Relaxed structures from a DFT study of these cases:
- a 2-atom Al cluster on hydroxylated α-Al2O3(0001), with 15.3 bridging OH per nm²
- a single Al adatom on hydroxylated α-Al2O3(0001), with 15.3 bridging OH per nm²
- a 3-atom Al cluster on hydroxylated α-Al2O3(0001), with 15.3 bridging OH per nm²
- a 4-atom Al cluster on hydroxylated α-Al2O3(0001), with 15.3 bridging OH per nm²
- a 5-atom Al cluster on hydroxylated α-Al2O3(0001), with 15.3 bridging OH per nm²
- a 6-atom Al cluster on hydroxylated α-Al2O3(0001), with 15.3 bridging OH per nm²

They can include metastable forms and reference structures, such as a clean host or a free molecule. Learned potentials proposed many of the starting structures, and made any amorphous part.

A slab (Al55H21O84), relaxed in r2SCAN+rVV10 with the first 35 atoms held:
160
Lattice="12.5758 0 0 -6.2879 10.891 0 0 0 26" pbc="T T F"
Al 0.001 0 2
Al 8.085 1.556 2
Al 3.594 3.112 2
Al -0.897 4.668 2
Al 7.187 6.224 2
Al 2.696 7.78 2
Al -1.796 9.336 2
O 11.002 0.59 2.137
O 1.299 1.069 2.137
O 3.871 1.453 2.137
O 6.511 2.146 2.137
O 9.383 2.625 2.137
O -0.621 3.009 2.137
O 2.019 3.702 2.137
O 4.892 4.181 2.137
O 7.464 4.565 2.137
O -2.472 5.258 2.137
O 0.401 5.737 2.137
O 2.972 6.121 2.137
O 5.612 6.814 2.137
O -4.091 7.293 2.137
O -1.519 7.677 2.137
O 1.121 8.369 2.137
O 3.994 8.848 2.137
O 6.565 9.233 2.137
O -3.37 9.925 2.137
O -0.498 10.404 2.137
O 2.074 10.788 2.137
Al 5.39 1.038 3.002
Al 0.899 2.594 3.002
Al 8.984 4.149 3.002
Al 4.492 5.705 3.002
Al 0.001 7.261 3.002
Al -4.49 8.817 3.002
Al 3.594 10.373 3.002
Al 2.692 0.516 3.28
Al 10.784 2.074 3.281
Al 6.289 3.631 3.271
Al 1.795 5.189 3.28
Al -2.69 6.743 3.281
Al 5.389 8.302 3.282
Al 0.898 9.85 3.281
O 4.275 0.062 4.281
O 6.787 0.558 4.276
O 9.6 0.936 4.28
O -0.216 1.621 4.28
O 2.296 2.11 4.271
O 5.105 2.488 4.276
O 7.871 3.177 4.283
O 10.383 3.671 4.283
O 0.615 4.043 4.276
O 3.378 4.737 4.268
O 5.894 5.228 4.28
O 8.701 5.6 4.277
O -1.112 6.287 4.282
O 1.4 6.785 4.279
O 4.206 7.158 4.283
O 6.969 7.847 4.281
O -3.094 8.336 4.28
O -0.284 8.71 4.277
O 2.479 9.405 4.284
O 4.992 9.895 4.28
O -4.776 10.265 4.279
Al 8.091 1.545 5.139
Al 3.579 3.11 5.128
Al 7.192 6.236 5.142
Al 0.001 0 5.161
Al -0.885 4.67 5.164
Al 2.686 7.786 5.168
Al -1.794 9.324 5.158
Al 5.375 1.009 5.6
Al 0.892 2.591 5.619
Al 9.014 4.152 5.597
Al 4.47 5.732 5.597
Al 0.005 7.261 5.623
Al -4.492 8.823 5.621
Al 3.595 10.369 5.624
O 6.699 2.038 6.44
O 2.213 3.598 6.441
O 4.688 4.076 6.427
O 7.479 4.79 6.448
O 8.355 0.129 6.468
O 11.182 0.482 6.472
O 1.111 0.956 6.46
O 3.875 1.674 6.465
O 9.183 2.533 6.491
O -0.627 3.234 6.463
O -2.285 5.147 6.472
O 0.219 5.627 6.471
O 2.965 6.343 6.464
O 5.8 6.686 6.479
O 8.301 7.179 6.469
O -1.519 7.898 6.468
O 1.307 8.26 6.476
O 3.813 8.738 6.472
O 6.565 9.453 6.473
O -3.184 9.813 6.473
O -0.683 10.289 6.462
Al 6.276 3.643 7.154
Al 2.678 0.503 7.419
Al 10.794 2.081 7.414
Al 1.805 5.184 7.411
Al -2.683 6.738 7.404
Al 5.394 8.307 7.414
Al 0.899 9.851 7.428
Al 12.554 0.022 7.74
Al 8.093 1.562 7.715
Al 3.556 3.096 7.691
Al -0.904 4.689 7.745
Al 7.178 6.248 7.722
Al 2.688 7.787 7.748
Al -1.808 9.349 7.73
O 4.11 0.015 8.564
O 6.914 0.507 8.559
O 9.604 1.13 8.58
O -0.426 1.549 8.62
H 5.296 1.702 8.609
O 2.446 1.997 8.561
O 5.182 2.682 8.585
O 7.636 3.161 8.648
O -2.055 3.569 8.61
O 0.637 4.216 8.566
O 3.264 4.642 8.554
O 6.026 5.015 8.594
H 5.113 5.386 8.642
O 8.686 5.737 8.578
O -1.328 6.209 8.626
O 1.559 6.655 8.605
O 4.246 7.314 8.568
O 6.761 7.742 8.632
O -2.948 8.216 8.608
O -0.277 8.899 8.595
O 2.268 9.317 8.624
O 5.132 9.785 8.609
O -4.784 10.45 8.606
H 0.325 2.164 8.664
H 8.405 3.777 8.663
H -0.579 6.826 8.678
H 7.512 8.356 8.705
H 3.014 9.935 8.688
H 3.909 0.032 9.519
H 6.954 0.421 9.522
H 9.767 1.268 9.513
H 2.497 1.895 9.533
H -1.722 3.315 9.475
H 0.831 4.252 9.515
H 3.064 4.583 9.511
H 8.823 5.991 9.492
H 1.769 6.449 9.521
H 4.383 7.48 9.503
H -2.607 7.96 9.469
H -0.112 9.148 9.507
H 5.46 9.54 9.478
H -4.656 10.739 9.52
Al 6.224 3.555 9.91
Al 3.464 1.011 11.849
Al 2.589 3.605 11.82
Al 5.976 1.877 11.969
Al 5.062 4.436 12.079
Al 4.239 2.663 13.626

A slab (Al55H21O84), relaxed in r2SCAN+rVV10 with the first 35 atoms held:
160
Lattice="12.5758 0 0 -6.2879 10.891 0 0 0 26" pbc="T T F"
Al 0.001 0 2
Al 8.085 1.556 2
Al 3.594 3.112 2
Al -0.897 4.668 2
Al 7.187 6.224 2
Al 2.696 7.78 2
Al -1.796 9.336 2
O 11.002 0.59 2.137
O 1.299 1.069 2.137
O 3.871 1.453 2.137
O 6.511 2.146 2.137
O 9.383 2.625 2.137
O -0.621 3.009 2.137
O 2.019 3.702 2.137
O 4.892 4.181 2.137
O 7.464 4.565 2.137
O -2.472 5.258 2.137
O 0.401 5.737 2.137
O 2.972 6.121 2.137
O 5.612 6.814 2.137
O -4.091 7.293 2.137
O -1.519 7.677 2.137
O 1.121 8.369 2.137
O 3.994 8.848 2.137
O 6.565 9.233 2.137
O -3.37 9.925 2.137
O -0.498 10.404 2.137
O 2.074 10.788 2.137
Al 5.39 1.038 3.002
Al 0.899 2.594 3.002
Al 8.984 4.149 3.002
Al 4.492 5.705 3.002
Al 0.001 7.261 3.002
Al -4.49 8.817 3.002
Al 3.594 10.373 3.002
Al 2.692 0.514 3.281
Al 10.782 2.073 3.281
Al 6.292 3.633 3.273
Al 1.794 5.19 3.276
Al -2.694 6.742 3.282
Al 5.392 8.3 3.283
Al 0.898 9.852 3.282
O 4.275 0.062 4.283
O 6.787 0.558 4.282
O 9.601 0.934 4.283
O -0.214 1.62 4.283
O 2.294 2.114 4.276
O 5.107 2.486 4.276
O 7.875 3.169 4.277
O 10.385 3.667 4.283
O 0.616 4.043 4.282
O 3.371 4.736 4.262
O 5.893 5.226 4.275
O 8.705 5.6 4.27
O -1.114 6.289 4.279
O 1.398 6.785 4.278
O 4.2 7.156 4.28
O 6.971 7.847 4.279
O -3.094 8.34 4.282
O -0.286 8.713 4.281
O 2.478 9.404 4.283
O 4.992 9.893 4.282
O -4.774 10.268 4.282
Al 3.583 3.114 5.113
Al 8.094 1.547 5.15
Al -0.892 4.67 5.16
Al 7.2 6.233 5.161
Al 2.685 7.784 5.163
Al -1.801 9.328 5.16
Al -6.284 10.887 5.161
Al 5.383 1.017 5.602
Al 0.89 2.59 5.621
Al 9.012 4.148 5.599
Al 4.48 5.732 5.588
Al -0.008 7.269 5.615
Al -4.493 8.81 5.628
Al 3.596 10.365 5.623
O 4.67 4.069 6.407
O 7.492 4.775 6.418
O 8.358 0.127 6.47
O 11.185 0.477 6.471
O 1.113 0.963 6.472
O 3.862 1.662 6.453
O 6.709 2.044 6.456
O 9.188 2.531 6.502
O -0.623 3.232 6.47
O 2.212 3.606 6.469
O -2.282 5.143 6.469
O 0.207 5.633 6.46
O 2.963 6.321 6.467
O 5.801 6.686 6.454
O 8.294 7.176 6.471
O -1.527 7.9 6.469
O 1.307 8.254 6.47
O 3.808 8.728 6.47
O 6.567 9.453 6.476
O -3.19 9.815 6.489
O -0.687 10.295 6.474
Al 6.274 3.676 7.177
Al 2.675 0.508 7.424
Al 10.794 2.073 7.415
Al 1.763 5.198 7.369
Al -2.711 6.731 7.406
Al 5.402 8.279 7.411
Al 0.901 9.851 7.408
Al 12.542 0.004 7.736
Al 8.09 1.572 7.737
Al 3.589 3.083 7.658
Al -0.917 4.685 7.743
Al 2.687 7.795 7.746
Al -1.81 9.337 7.734
Al 7.124 6.181 7.774
O 5.201 2.658 8.513
O 6.052 4.958 8.516
H 4.061 5.281 8.513
O 4.233 7.291 8.539
O 4.11 0.009 8.584
O 6.92 0.482 8.588
O 9.615 1.1 8.578
O -0.42 1.537 8.626
H 5.341 1.688 8.584
O 2.476 2.025 8.589
O -2.04 3.556 8.623
O 0.653 4.223 8.558
O 8.7 5.742 8.568
O -1.325 6.208 8.622
O 1.572 6.641 8.593
O 6.75 7.723 8.632
O -2.947 8.218 8.622
O -0.268 8.881 8.576
O 2.263 9.32 8.625
O 5.126 9.763 8.601
O -4.788 10.468 8.623
H 0.331 2.153 8.66
O 3.326 4.635 8.671
H -0.577 6.827 8.655
H 7.52 8.31 8.704
H 3.021 9.925 8.683
O 7.663 3.064 8.785
H 8.411 3.699 8.792
H 3.922 0.034 9.526
H 7.159 0.268 9.493
H 9.79 1.282 9.502
H 2.652 1.997 9.549
H -1.698 3.306 9.486
H 0.826 4.343 9.504
H 8.823 5.939 9.498
H 1.79 6.45 9.515
H 4.412 7.286 9.485
H -2.602 7.914 9.466
H -0.063 9.052 9.496
H 5.422 9.488 9.473
H -4.749 10.814 9.518
Al 6.112 3.745 9.832
Al 3.339 4.396 10.605
H 3.535 6.077 10.942
Al 4.755 2.472 11.854
Al 5.978 4.685 12.294
Al 2.482 3.294 12.788
Al 3.636 5.815 12.802

A slab (Al55H21O84), relaxed in PBEsol with the first 35 atoms held:
160
Lattice="12.5758 0 0 -6.2879 10.891 0 0 0 26" pbc="T T F"
Al 0.001 0 2
Al 8.085 1.556 2
Al 3.594 3.112 2
Al -0.897 4.668 2
Al 7.187 6.224 2
Al 2.696 7.78 2
Al -1.796 9.336 2
O 11.002 0.59 2.137
O 1.299 1.069 2.137
O 3.871 1.453 2.137
O 6.511 2.146 2.137
O 9.383 2.625 2.137
O -0.621 3.009 2.137
O 2.019 3.702 2.137
O 4.892 4.181 2.137
O 7.464 4.565 2.137
O -2.472 5.258 2.137
O 0.401 5.737 2.137
O 2.972 6.121 2.137
O 5.612 6.814 2.137
O -4.091 7.293 2.137
O -1.519 7.677 2.137
O 1.121 8.369 2.137
O 3.994 8.848 2.137
O 6.565 9.233 2.137
O -3.37 9.925 2.137
O -0.498 10.404 2.137
O 2.074 10.788 2.137
Al 5.39 1.038 3.002
Al 0.899 2.594 3.002
Al 8.984 4.149 3.002
Al 4.492 5.705 3.002
Al 0.001 7.261 3.002
Al -4.49 8.817 3.002
Al 3.594 10.373 3.002
Al 2.696 0.518 3.291
Al 10.778 2.075 3.293
Al 6.291 3.631 3.292
Al 1.797 5.189 3.293
Al -2.695 6.742 3.293
Al 5.39 8.297 3.296
Al 0.901 9.854 3.293
O 4.276 0.066 4.289
O 6.787 0.554 4.287
O 9.604 0.929 4.291
O -0.219 1.625 4.287
O 2.295 2.115 4.292
O 5.108 2.488 4.288
O 7.868 3.178 4.286
O 10.383 3.668 4.287
O 0.615 4.043 4.294
O 3.377 4.735 4.287
O 5.888 5.222 4.289
O 8.701 5.6 4.286
O -1.116 6.293 4.285
O 1.399 6.779 4.289
O 4.209 7.154 4.291
O 6.971 7.846 4.289
O -3.094 8.34 4.29
O -0.279 8.714 4.288
O 2.48 9.401 4.29
O 4.991 9.894 4.29
O -4.768 10.269 4.291
Al 0.001 0 5.153
Al 8.087 1.552 5.168
Al 3.597 3.114 5.153
Al -0.905 4.672 5.167
Al 7.188 6.221 5.169
Al 2.696 7.779 5.172
Al -1.791 9.334 5.157
Al 5.397 1.032 5.62
Al 0.894 2.605 5.622
Al 8.977 4.149 5.623
Al 4.493 5.704 5.624
Al 0 7.264 5.623
Al -4.49 8.811 5.628
Al 3.591 10.369 5.635
O 8.358 0.116 6.483
O 11.196 0.485 6.507
O 1.093 0.963 6.472
O 3.861 1.654 6.472
O 6.7 2.028 6.476
O 9.193 2.512 6.468
O -0.622 3.217 6.5
O 2.217 3.611 6.489
O 4.701 4.067 6.494
O 7.461 4.788 6.48
O -2.287 5.141 6.479
O 0.206 5.626 6.47
O 2.972 6.325 6.493
O 5.801 6.696 6.482
O 8.305 7.184 6.485
O -1.528 7.897 6.471
O 1.311 8.254 6.482
O 3.816 8.732 6.487
O 6.558 9.449 6.471
O -3.173 9.825 6.497
O -0.687 10.299 6.502
Al 2.663 0.52 7.385
Al 10.75 2.081 7.404
Al 6.306 3.617 7.417
Al 1.767 5.202 7.397
Al -2.694 6.731 7.427
Al 5.395 8.282 7.429
Al 0.916 9.845 7.439
Al 3.593 3.091 7.724
Al -1.795 9.323 7.728
Al 6.276 10.868 7.729
Al 8.073 1.568 7.763
Al -0.921 4.682 7.761
Al 7.166 6.236 7.757
Al 2.682 7.798 7.765
O 2.401 2 8.536
O 6.922 0.444 8.632
H 4.897 0.665 8.613
O 9.633 1.094 8.586
H 0.494 2.136 8.604
O 5.133 2.598 8.555
O 7.669 3.105 8.64
O 10.511 3.545 8.599
O 0.646 4.218 8.588
O 6.007 5.103 8.62
H 4.051 5.261 8.603
O 8.708 5.755 8.602
O -1.322 6.211 8.647
O 1.542 6.656 8.61
O 4.229 7.297 8.583
O -2.952 8.24 8.631
O -0.266 8.852 8.592
O 5.144 9.783 8.649
O -4.74 10.411 8.56
O 4.145 0.008 8.736
O -0.306 1.545 8.736
H 8.429 3.733 8.662
O 3.277 4.635 8.75
H -0.567 6.846 8.68
O 6.771 7.766 8.651
H 7.54 8.384 8.68
O 2.282 9.324 8.655
H 3.041 9.953 8.697
H 7.229 0.187 9.518
H 9.816 1.283 9.544
H 2.473 1.866 9.522
H 5.265 2.733 9.515
H 10.628 3.313 9.546
H 0.725 4.475 9.531
H 6.32 4.817 9.495
H 8.873 6.014 9.52
H 1.784 6.47 9.547
H 4.362 7.409 9.538
H -2.609 8.021 9.517
H -0.18 9.079 9.538
H 5.503 9.473 9.498
H -4.641 10.644 9.512
Al -0.677 1.524 10.742
Al -2.187 10.67 10.735
Al 3.16 4.748 10.758
Al 3.775 2.268 11.665
Al 1.797 0.621 11.802
Al 1.363 3.073 11.757

A slab (Al55H21O84), relaxed in rev-vdW-DF2 with the first 35 atoms held:
160
Lattice="12.5758 0 0 -6.2879 10.891 0 0 0 26" pbc="T T F"
Al 0.001 0 2
Al 8.085 1.556 2
Al 3.594 3.112 2
Al -0.897 4.668 2
Al 7.187 6.224 2
Al 2.696 7.78 2
Al -1.796 9.336 2
O 11.002 0.59 2.137
O 1.299 1.069 2.137
O 3.871 1.453 2.137
O 6.511 2.146 2.137
O 9.383 2.625 2.137
O -0.621 3.009 2.137
O 2.019 3.702 2.137
O 4.892 4.181 2.137
O 7.464 4.565 2.137
O -2.472 5.258 2.137
O 0.401 5.737 2.137
O 2.972 6.121 2.137
O 5.612 6.814 2.137
O -4.091 7.293 2.137
O -1.519 7.677 2.137
O 1.121 8.369 2.137
O 3.994 8.848 2.137
O 6.565 9.233 2.137
O -3.37 9.925 2.137
O -0.498 10.404 2.137
O 2.074 10.788 2.137
Al 5.39 1.038 3.002
Al 0.899 2.594 3.002
Al 8.984 4.149 3.002
Al 4.492 5.705 3.002
Al 0.001 7.261 3.002
Al -4.49 8.817 3.002
Al 3.594 10.373 3.002
Al 2.696 0.518 3.299
Al 10.778 2.075 3.3
Al 6.291 3.631 3.3
Al 1.797 5.189 3.301
Al -2.695 6.742 3.3
Al 5.39 8.297 3.304
Al 0.901 9.854 3.3
O 4.275 0.065 4.299
O 6.788 0.554 4.297
O 9.603 0.931 4.3
O -0.22 1.624 4.298
O 2.296 2.114 4.303
O 5.106 2.49 4.298
O 7.867 3.177 4.295
O 10.384 3.668 4.296
O 0.615 4.044 4.304
O 3.376 4.733 4.297
O 5.889 5.222 4.299
O 8.7 5.602 4.296
O -1.116 6.293 4.295
O 1.401 6.779 4.298
O 4.209 7.155 4.301
O 6.97 7.845 4.3
O -3.093 8.34 4.3
O -0.28 8.715 4.299
O 2.48 9.4 4.298
O 4.993 9.894 4.301
O -4.768 10.271 4.301
Al 0.001 0 5.169
Al 8.086 1.553 5.182
Al 3.596 3.114 5.17
Al -0.905 4.673 5.179
Al 7.188 6.222 5.184
Al 2.696 7.779 5.184
Al -1.792 9.334 5.173
Al 5.396 1.033 5.637
Al 0.894 2.604 5.639
Al 8.978 4.15 5.639
Al 4.493 5.705 5.64
Al 0 7.264 5.639
Al -4.49 8.812 5.645
Al 3.591 10.369 5.65
O 8.357 0.113 6.501
O 11.193 0.486 6.527
O 1.095 0.965 6.496
O 3.864 1.653 6.497
O 6.699 2.029 6.495
O 9.195 2.513 6.487
O -0.622 3.215 6.521
O 2.214 3.61 6.514
O 4.702 4.07 6.516
O 7.462 4.786 6.501
O -2.287 5.144 6.498
O 0.209 5.626 6.489
O 2.973 6.322 6.515
O 5.8 6.698 6.502
O 8.306 7.184 6.506
O -1.527 7.895 6.493
O 1.312 8.257 6.498
O 3.817 8.734 6.505
O 6.559 9.45 6.494
O -3.175 9.826 6.519
O -0.686 10.3 6.523
Al 2.665 0.521 7.415
Al 10.749 2.08 7.431
Al 6.306 3.618 7.443
Al 1.769 5.2 7.423
Al -2.693 6.731 7.452
Al 5.396 8.284 7.453
Al 0.916 9.844 7.462
Al 8.069 1.567 7.785
Al 3.594 3.096 7.756
Al -0.92 4.681 7.783
Al 7.167 6.237 7.784
Al 2.683 7.797 7.788
Al -1.795 9.324 7.758
Al 6.275 10.874 7.759
O 9.626 1.094 8.614
O 2.41 2 8.574
O 5.136 2.604 8.587
O 10.512 3.549 8.626
O 0.644 4.214 8.619
O 6.011 5.106 8.65
H 4.037 5.26 8.645
O 8.709 5.755 8.633
O 1.541 6.658 8.637
O 4.229 7.3 8.612
O -0.262 8.849 8.616
O -4.742 10.415 8.592
O 6.923 0.444 8.662
H 4.896 0.648 8.66
H 0.465 2.144 8.662
O 7.67 3.099 8.673
H 8.424 3.728 8.709
O -1.317 6.207 8.678
H -0.566 6.841 8.721
O 6.772 7.764 8.683
O -2.951 8.239 8.659
H 7.536 8.382 8.727
O 2.284 9.319 8.685
O 5.139 9.785 8.674
H 3.041 9.943 8.742
O -0.32 1.539 8.779
O 3.271 4.634 8.79
O -2.142 10.887 8.78
H 5.287 2.745 9.541
H 6.307 4.846 9.538
H 5.467 9.493 9.542
H -4.644 10.639 9.543
H 7.219 0.203 9.556
H 9.782 1.273 9.572
H 2.493 1.861 9.552
H 10.625 3.349 9.577
H 0.713 4.481 9.556
H 8.869 6 9.556
H 1.769 6.492 9.577
H 4.364 7.421 9.566
H -2.632 8.019 9.554
H -0.151 9.046 9.565
Al -0.685 1.483 10.839
Al -2.16 10.651 10.822
Al 3.197 4.765 10.852
Al 3.797 2.26 11.759
Al 1.37 3.065 11.844
Al 1.808 0.595 11.896

A slab (Al55H21O84), relaxed in PBEsol with the first 35 atoms held:
160
Lattice="12.5758 0 0 -6.2879 10.891 0 0 0 26" pbc="T T F"
Al 0.001 0 2
Al 8.085 1.556 2
Al 3.594 3.112 2
Al -0.897 4.668 2
Al 7.187 6.224 2
Al 2.696 7.78 2
Al -1.796 9.336 2
O 11.002 0.59 2.137
O 1.299 1.069 2.137
O 3.871 1.453 2.137
O 6.511 2.146 2.137
O 9.383 2.625 2.137
O -0.621 3.009 2.137
O 2.019 3.702 2.137
O 4.892 4.181 2.137
O 7.464 4.565 2.137
O -2.472 5.258 2.137
O 0.401 5.737 2.137
O 2.972 6.121 2.137
O 5.612 6.814 2.137
O -4.091 7.293 2.137
O -1.519 7.677 2.137
O 1.121 8.369 2.137
O 3.994 8.848 2.137
O 6.565 9.233 2.137
O -3.37 9.925 2.137
O -0.498 10.404 2.137
O 2.074 10.788 2.137
Al 5.39 1.038 3.002
Al 0.899 2.594 3.002
Al 8.984 4.149 3.002
Al 4.492 5.705 3.002
Al 0.001 7.261 3.002
Al -4.49 8.817 3.002
Al 3.594 10.373 3.002
Al 2.692 0.516 3.292
Al 10.784 2.074 3.293
Al 6.288 3.631 3.285
Al 1.795 5.19 3.292
Al -2.69 6.743 3.294
Al 5.389 8.302 3.294
Al 0.898 9.85 3.294
O 4.274 0.063 4.291
O 6.785 0.556 4.286
O 9.602 0.936 4.29
O -0.218 1.622 4.289
O 2.294 2.107 4.281
O 5.107 2.488 4.286
O 7.869 3.179 4.292
O 10.382 3.67 4.293
O 0.618 4.043 4.286
O 3.376 4.739 4.278
O 5.892 5.225 4.29
O 8.704 5.6 4.287
O -1.114 6.289 4.292
O 1.398 6.783 4.289
O 4.207 7.159 4.292
O 6.967 7.849 4.291
O -3.095 8.334 4.291
O -0.281 8.71 4.287
O 2.477 9.408 4.294
O 4.99 9.893 4.29
O -4.773 10.265 4.289
Al 3.579 3.11 5.14
Al 0.001 -0.001 5.174
Al 8.092 1.546 5.152
Al -0.884 4.67 5.177
Al 7.192 6.234 5.155
Al 2.687 7.786 5.182
Al -1.793 9.324 5.171
Al 5.374 1.01 5.613
Al 0.892 2.591 5.632
Al 9.013 4.152 5.609
Al 4.469 5.732 5.61
Al 0.005 7.26 5.636
Al -4.492 8.822 5.634
Al 3.593 10.369 5.637
O 4.684 4.076 6.445
O 8.354 0.131 6.487
O 11.182 0.482 6.491
O 1.111 0.955 6.479
O 3.87 1.671 6.481
O 6.7 2.038 6.46
O 9.184 2.533 6.509
O -0.628 3.235 6.48
O 2.213 3.598 6.46
O 7.479 4.792 6.467
O -2.284 5.146 6.493
O 0.221 5.625 6.492
O 2.964 6.344 6.484
O 5.799 6.689 6.496
O 8.301 7.178 6.488
O -1.52 7.897 6.486
O 1.306 8.26 6.498
O 3.813 8.738 6.49
O 6.564 9.454 6.491
O -3.185 9.812 6.493
O -0.683 10.289 6.483
Al 6.274 3.645 7.184
Al 2.676 0.501 7.442
Al 10.794 2.082 7.432
Al 1.806 5.182 7.436
Al -2.684 6.736 7.422
Al 5.394 8.308 7.434
Al 0.899 9.854 7.453
Al 8.093 1.566 7.741
Al 3.554 3.091 7.718
Al 7.173 6.25 7.75
Al 12.552 0.024 7.768
Al -0.904 4.689 7.774
Al 2.687 7.789 7.777
Al -1.811 9.347 7.756
O 4.116 0.022 8.592
O 6.899 0.514 8.588
O 9.608 1.111 8.606
H 5.309 1.669 8.623
O 2.429 1.995 8.588
O 5.184 2.666 8.607
O 10.513 3.566 8.644
O 0.64 4.199 8.596
O 3.276 4.647 8.584
O 6.013 5.018 8.622
O 8.687 5.718 8.604
O 1.55 6.653 8.639
O 4.251 7.302 8.595
O -2.956 8.209 8.642
O -0.276 8.886 8.627
O 5.125 9.783 8.644
O -4.784 10.435 8.64
O -0.423 1.56 8.651
H 0.343 2.184 8.668
O 7.646 3.169 8.681
H 8.415 3.813 8.69
H 5.076 5.382 8.659
O -1.325 6.218 8.659
H -0.561 6.841 8.693
O 6.766 7.753 8.665
H 7.531 8.376 8.719
O 2.272 9.325 8.657
H 3.03 9.953 8.705
H 9.771 1.292 9.542
H -1.677 3.275 9.489
H 8.826 6.003 9.52
H 4.39 7.502 9.533
H -2.557 7.917 9.48
H -0.112 9.171 9.54
H 5.506 9.506 9.493
H 3.896 0.037 9.558
H 6.96 0.429 9.563
H 2.502 1.879 9.574
H 0.852 4.246 9.555
H 3.064 4.57 9.554
H 1.797 6.42 9.551
H -4.643 10.756 9.556
Al 6.223 3.549 9.938
Al 3.419 0.998 11.809
Al 2.558 3.591 11.782
Al 5.935 1.842 11.976
Al 5.021 4.415 12.099
Al 4.174 2.623 13.618

A slab (Al55H21O84), relaxed in rev-vdW-DF2 with the first 35 atoms held:
160
Lattice="12.5758 0 0 -6.2879 10.891 0 0 0 26" pbc="T T F"
Al 0.001 0 2
Al 8.085 1.556 2
Al 3.594 3.112 2
Al -0.897 4.668 2
Al 7.187 6.224 2
Al 2.696 7.78 2
Al -1.796 9.336 2
O 11.002 0.59 2.137
O 1.299 1.069 2.137
O 3.871 1.453 2.137
O 6.511 2.146 2.137
O 9.383 2.625 2.137
O -0.621 3.009 2.137
O 2.019 3.702 2.137
O 4.892 4.181 2.137
O 7.464 4.565 2.137
O -2.472 5.258 2.137
O 0.401 5.737 2.137
O 2.972 6.121 2.137
O 5.612 6.814 2.137
O -4.091 7.293 2.137
O -1.519 7.677 2.137
O 1.121 8.369 2.137
O 3.994 8.848 2.137
O 6.565 9.233 2.137
O -3.37 9.925 2.137
O -0.498 10.404 2.137
O 2.074 10.788 2.137
Al 5.39 1.038 3.002
Al 0.899 2.594 3.002
Al 8.984 4.149 3.002
Al 4.492 5.705 3.002
Al 0.001 7.261 3.002
Al -4.49 8.817 3.002
Al 3.594 10.373 3.002
Al 2.692 0.516 3.3
Al 10.784 2.074 3.301
Al 6.289 3.631 3.293
Al 1.795 5.19 3.3
Al -2.69 6.743 3.302
Al 5.389 8.302 3.303
Al 0.898 9.851 3.302
O 4.273 0.062 4.301
O 6.787 0.555 4.296
O 9.601 0.938 4.3
O -0.218 1.622 4.299
O 2.296 2.107 4.291
O 5.106 2.489 4.296
O 7.868 3.178 4.302
O 10.384 3.67 4.303
O 0.617 4.045 4.296
O 3.375 4.739 4.288
O 5.894 5.225 4.3
O 8.704 5.602 4.296
O -1.114 6.288 4.302
O 1.4 6.783 4.299
O 4.207 7.16 4.303
O 6.966 7.848 4.301
O -3.094 8.333 4.301
O -0.282 8.712 4.297
O 2.477 9.406 4.304
O 4.992 9.893 4.3
O -4.774 10.266 4.299
Al 0.001 -0.001 5.188
Al 8.091 1.546 5.167
Al 3.579 3.11 5.155
Al -0.885 4.67 5.191
Al 7.192 6.235 5.17
Al 2.687 7.786 5.196
Al -1.794 9.323 5.185
Al 5.375 1.01 5.629
Al 0.891 2.591 5.648
Al 9.013 4.152 5.626
Al 4.47 5.732 5.626
Al 0.005 7.261 5.653
Al -4.492 8.822 5.651
Al 3.594 10.369 5.654
O 8.354 0.128 6.508
O 11.181 0.483 6.511
O 1.112 0.956 6.499
O 3.871 1.669 6.503
O 6.698 2.039 6.479
O 9.186 2.532 6.53
O -0.629 3.232 6.502
O 2.212 3.599 6.482
O 4.687 4.077 6.466
O 7.479 4.79 6.487
O -2.286 5.149 6.512
O 0.222 5.626 6.511
O 2.964 6.341 6.505
O 5.798 6.69 6.516
O 8.302 7.179 6.509
O -1.52 7.896 6.508
O 1.306 8.261 6.517
O 3.814 8.738 6.512
O 6.563 9.452 6.512
O -3.185 9.814 6.512
O -0.682 10.29 6.504
Al 6.276 3.644 7.212
Al 2.676 0.502 7.467
Al 10.794 2.081 7.461
Al 1.805 5.182 7.46
Al -2.683 6.737 7.451
Al 5.395 8.307 7.462
Al 0.9 9.853 7.477
Al 3.557 3.092 7.744
Al 12.552 0.023 7.793
Al 8.092 1.566 7.767
Al -0.905 4.689 7.799
Al 7.175 6.249 7.777
Al 2.687 7.788 7.803
Al -1.808 9.348 7.781
O 4.119 0.023 8.625
O 6.901 0.513 8.621
O 9.606 1.115 8.639
O 2.431 1.999 8.619
O 5.182 2.669 8.646
O 0.639 4.201 8.626
O 3.274 4.647 8.616
O 8.687 5.724 8.638
O 4.249 7.3 8.628
O -0.421 1.557 8.681
H 5.307 1.675 8.663
H 0.34 2.18 8.714
O 7.645 3.167 8.707
O 10.51 3.571 8.673
H 8.419 3.799 8.724
O 6.013 5.022 8.653
H 5.084 5.391 8.695
O -1.323 6.216 8.689
O 1.547 6.657 8.666
H -0.564 6.84 8.737
O 6.766 7.75 8.695
O -2.959 8.218 8.67
O -0.275 8.887 8.656
O 2.273 9.323 8.688
O 5.12 9.787 8.672
H 3.029 9.948 8.748
O -4.783 10.436 8.667
H 7.527 8.372 8.763
H -1.719 3.308 9.541
H -2.603 7.953 9.535
H 5.463 9.535 9.544
H 3.896 0.02 9.588
H 6.964 0.422 9.595
H 9.765 1.276 9.58
H 2.492 1.889 9.603
H 0.828 4.254 9.588
H 3.062 4.579 9.583
H 8.824 5.989 9.56
H 1.764 6.448 9.591
H 4.386 7.485 9.57
H -0.11 9.151 9.575
H -4.657 10.735 9.59
Al 6.225 3.554 9.994
Al 3.421 0.969 11.89
Al 2.536 3.589 11.859
Al 5.957 1.833 12.039
Al 5.014 4.43 12.158
Al 4.193 2.622 13.688
